Relaxed surfaces of TaMoN (P4/nmm)

Miller indices refer to the conventional cell with roughly a = 3.1 Å, c = 7.9 Å. A slab's termination, or an adsorbate's site, needn't be the most stable one. Unless it was free, the lattice is the bulk crystal's, which may come from another functional.

A (001) slab with S added as an adsorbate (Mo16N16STa16), relaxed in RPBE with the first 24 atoms held:
49
Lattice="6.2114 0 0 0 6.2114 0 0 0 28.6901" pbc="T T F"
N 0.776 0.776 6.19
N 3.882 0.776 6.19
N 0.776 3.882 6.19
N 3.882 3.882 6.19
Ta 2.329 2.329 6.58
Ta 5.435 2.329 6.58
Ta 2.329 5.435 6.58
Ta 5.435 5.435 6.58
Mo 0.776 0.776 8.407
Mo 3.882 0.776 8.407
Mo 0.776 3.882 8.407
Mo 3.882 3.882 8.407
Mo 2.329 2.329 9.924
Mo 5.435 2.329 9.924
Mo 2.329 5.435 9.924
Mo 5.435 5.435 9.924
Ta 0.776 0.776 11.789
Ta 3.882 0.776 11.789
Ta 0.776 3.882 11.789
Ta 3.882 3.882 11.789
N 2.329 2.329 12.116
N 5.435 2.329 12.116
N 2.329 5.435 12.116
N 5.435 5.435 12.116
N 0.776 0.776 14.067
N 3.882 0.776 14.069
N 0.776 3.882 14.069
N 3.882 3.882 14.076
Ta 2.332 2.332 14.409
Ta 5.432 2.332 14.409
Ta 2.332 5.432 14.409
Ta 5.432 5.432 14.409
Mo 0.776 0.776 16.27
Mo 3.882 0.776 16.278
Mo 0.776 3.882 16.278
Mo 3.882 3.882 16.292
Mo 2.322 2.322 17.766
Mo 5.442 2.322 17.766
Mo 2.322 5.442 17.766
Mo 5.442 5.442 17.766
Ta 3.882 0.776 19.598
Ta 0.776 3.882 19.598
Ta 3.882 3.882 19.633
N 2.351 2.351 19.947
N 5.413 2.351 19.947
N 2.351 5.413 19.947
N 5.413 5.413 19.947
Ta 0.776 0.776 20.198
S 0.777 0.777 22.418
